Relaxed structures from a DFT study of interstitial C at the asymmetric 61.9° grain boundary (1 -5 5)/(-7 -1 1) (Σ17) in fluorite CoSi2

They can include metastable forms and reference structures, such as a clean host or a free molecule. Learned potentials proposed many of the starting structures, and made any amorphous part.

The boundary with its guest (C2Co78Si156), relaxed in r2SCAN:
236
Lattice="7.5173 0 0.0018 1.8793 13.4211 0.0026 -3.7468 6.4347 29.5155" pbc="T T T"
Si 3.766 1.316 0.224
Si 7.517 1.317 0.224
Co 1.883 2.679 0.406
Co 5.642 2.676 0.426
Si 3.764 4.009 0.714
Si 7.519 4.01 0.713
Si 3.762 6.583 0.977
Si 7.52 6.584 0.975
Co 1.883 7.906 1.015
Co 5.638 7.906 1.012
Si 3.761 9.216 1.248
Si 7.518 9.21 1.262
Si 3.762 11.745 1.675
Si 7.519 11.738 1.686
Si 1.879 0.962 1.939
Co 1.876 13.05 1.876
Co 5.644 13.051 1.877
Si 5.639 0.998 2.007
Si 1.886 3.779 2.428
Si 5.645 3.748 2.456
Si 1.886 6.509 2.842
Si 5.643 6.506 2.842
Co 3.762 5.17 2.866
Co 7.526 5.172 2.866
Si 1.89 9.035 2.908
Si 5.635 9.03 2.91
Co 7.519 10.128 3.521
Co 3.761 10.167 3.497
Si 1.871 11.562 3.588
Si 5.65 11.562 3.589
Co 1.885 2.019 3.913
Si 1.864 14.129 3.884
Si 5.668 14.13 3.885
Co 5.645 2.029 4.057
Si 0.012 3.282 4.153
Si 3.758 3.281 4.153
Si 3.761 6.689 4.579
Si 7.534 6.688 4.579
Co 1.888 7.997 4.839
Co 5.651 7.973 4.835
Si 3.766 11.368 5.41
Si 7.524 11.388 5.397
Si 3.765 13.908 5.533
Si 1.887 3.424 5.788
Si 5.645 3.543 5.804
Co 0.033 4.827 5.788
Co 3.737 4.827 5.788
Co 1.874 12.621 5.788
Co 5.657 12.628 5.79
Si 7.526 14.015 5.777
Si 3.761 8.975 6.039
Si 7.527 8.986 6.025
Si 5.644 6.103 6.214
Si 1.885 6.144 6.25
Si 1.872 10.643 6.93
Si 5.658 10.652 6.927
C 1.883 1.671 6.963
Co 5.646 8.468 7.331
Co 1.883 8.453 7.374
Si 2.046 14.263 7.603
Si 5.481 14.261 7.604
Si 5.642 2.501 7.849
Si 0.059 4.618 8.042
Si 3.711 4.619 8.041
Si 1.884 2.955 8.288
Co 1.936 12.213 8.46
Co 5.594 12.21 8.465
Si 1.886 6.44 8.649
Si 5.644 6.53 8.604
Si 0.007 8.252 8.833
Si 3.764 8.253 8.835
Co -0.088 2.536 9.235
Co 3.855 2.538 9.234
Si 1.887 10.038 9.307
Si 5.644 10.031 9.302
Co 5.644 4.342 9.512
Si 3.763 11.916 9.745
Si 7.526 11.922 9.679
Co -0.018 6.112 9.83
Co 3.789 6.112 9.831
Si 1.891 13.765 10.145
Si 5.64 13.767 10.145
Co 0.01 9.758 10.562
Co 3.763 9.752 10.572
Si 7.522 15.505 10.576
Si 3.763 15.569 10.588
Si 0.071 4.062 10.933
Si 3.7 4.063 10.934
Si 1.884 5.874 11.214
Si 5.645 5.952 11.267
Co 7.523 13.448 11.429
Co 3.766 13.486 11.432
Si 0.007 7.697 11.567
Si 3.766 7.692 11.57
Si 1.885 9.534 11.923
Si 5.646 9.54 11.918
Co 5.645 3.798 12.097
Co 1.886 3.758 12.199
Si 0.011 11.327 12.283
Si 3.767 11.345 12.291
Si 1.888 13.198 12.722
Si 5.641 13.204 12.721
Co 1.886 7.438 12.873
Co 5.645 7.471 12.905
Si 3.769 15.061 13.124
Si 7.526 15.075 13.081
Si -0.012 3.489 13.47
Si 3.784 3.49 13.47
Co 1.891 11.092 13.61
Co 5.646 11.098 13.607
Si 1.889 5.345 13.843
Si 5.646 5.352 13.819
Si 0.011 7.189 14.206
Si 3.761 7.19 14.206
Co 1.87 14.794 14.382
Co 5.667 14.796 14.385
Si 1.89 9.005 14.576
Si 5.647 9.023 14.597
Si 0.01 10.838 14.919
Si 3.767 10.855 14.939
Co -0.01 5.065 15.13
Co 3.787 5.066 15.134
Si 1.895 12.67 15.31
Si 5.646 12.672 15.31
Si 0.01 14.509 15.697
Si 3.767 14.516 15.673
Co 0.011 8.763 15.909
Co 3.766 8.769 15.906
Si 1.873 16.37 16.045
Si 5.669 16.372 16.045
Si -1.869 4.786 16.434
Si 1.888 4.8 16.392
Co 0.011 12.389 16.61
Co 3.771 12.422 16.643
Si 0.015 6.657 16.794
Si 3.769 6.663 16.794
Si 1.889 8.516 17.225
Si 5.646 8.533 17.233
Co 3.771 16.103 17.317
Co 0.012 16.062 17.418
Si 0.01 10.321 17.598
Si 3.771 10.327 17.592
Si 1.891 12.169 17.945
Si 5.65 12.164 17.949
Co -1.866 6.413 18.087
Co 1.891 6.375 18.084
Si 0.012 13.908 18.248
Si 3.772 13.986 18.301
Si 1.956 15.798 18.581
Si 5.585 15.798 18.582
Si 1.894 4.291 18.928
Si -1.865 4.356 18.939
Co 1.894 10.108 18.943
Co 5.646 10.103 18.953
Si 0.016 6.093 19.37
Si 3.766 6.095 19.37
Co 1.867 13.748 19.684
Co 5.674 13.748 19.685
Si -1.869 7.939 19.836
Si 1.894 7.945 19.771
Co 0.012 15.518 20.003
Si 0.013 9.829 20.214
Si 3.769 9.823 20.209
Co 1.801 17.322 20.281
Co 5.745 17.324 20.281
Si 1.893 11.607 20.68
Si 5.649 11.608 20.682
Si 0.013 13.33 20.911
Si 3.771 13.42 20.866
Co 3.72 7.648 21.055
Co 0.063 7.651 21.05
Si 3.773 16.905 21.228
Si 1.945 15.242 21.474
Si 5.598 15.243 21.474
Si 0.014 17.359 21.666
Si 0.176 5.6 21.912
Si 3.611 5.598 21.912
Co 3.773 11.407 22.141
Co 0.011 11.392 22.184
Si -0.001 9.208 22.588
Si 3.785 9.218 22.585
C 3.767 18.185 22.557
Si 3.771 13.717 23.265
Si 0.013 13.757 23.301
Si -1.87 10.875 23.491
Si 1.896 10.885 23.477
Si -1.869 5.845 23.738
Co -0.001 7.233 23.725
Co 3.783 7.239 23.727
Co 1.919 15.033 23.727
Co 5.623 15.034 23.727
Si 0.012 16.317 23.712
Si 3.77 16.437 23.727
Si 1.892 5.952 23.983
Si -1.867 8.473 24.118
Si 1.891 8.493 24.106
Co 0.006 11.888 24.68
Co 3.768 11.863 24.676
Si -1.878 13.173 24.936
Si 1.895 13.172 24.937
Si 1.899 16.579 25.362
Si 5.645 16.578 25.362
Co 0.012 17.832 25.458
Si -0.011 5.731 25.63
Si 3.793 5.731 25.631
Co 3.771 17.842 25.602
Si 0.006 8.299 25.926
Si 3.785 8.299 25.927
Co -1.863 9.733 25.995
Co 1.895 9.694 26.019
Si 0.022 10.831 26.605
Si 3.766 10.825 26.607
Co -1.869 14.689 26.649
Co 1.894 14.69 26.649
Si 0.014 13.354 26.673
Si 3.771 13.351 26.673
Si 0.012 16.112 27.059
Si 3.771 16.081 27.087
Si 0.018 18.863 27.508
Co 0.012 6.81 27.638
Co 3.781 6.811 27.64
Si 3.777 18.899 27.576
Si -1.863 8.123 27.829
Si 1.895 8.115 27.84
Si 1.896 10.644 28.268
Si -1.861 10.65 28.254
Co 0.018 11.955 28.503
Co 3.774 11.954 28.5
Si -1.863 13.277 28.54
Si 1.894 13.278 28.538
Si -1.862 15.85 28.802
Si 1.893 15.851 28.802
Co 0.015 17.185 29.089
Co 3.773 17.181 29.109
Si -1.86 18.544 29.291
Si 1.891 18.544 29.291
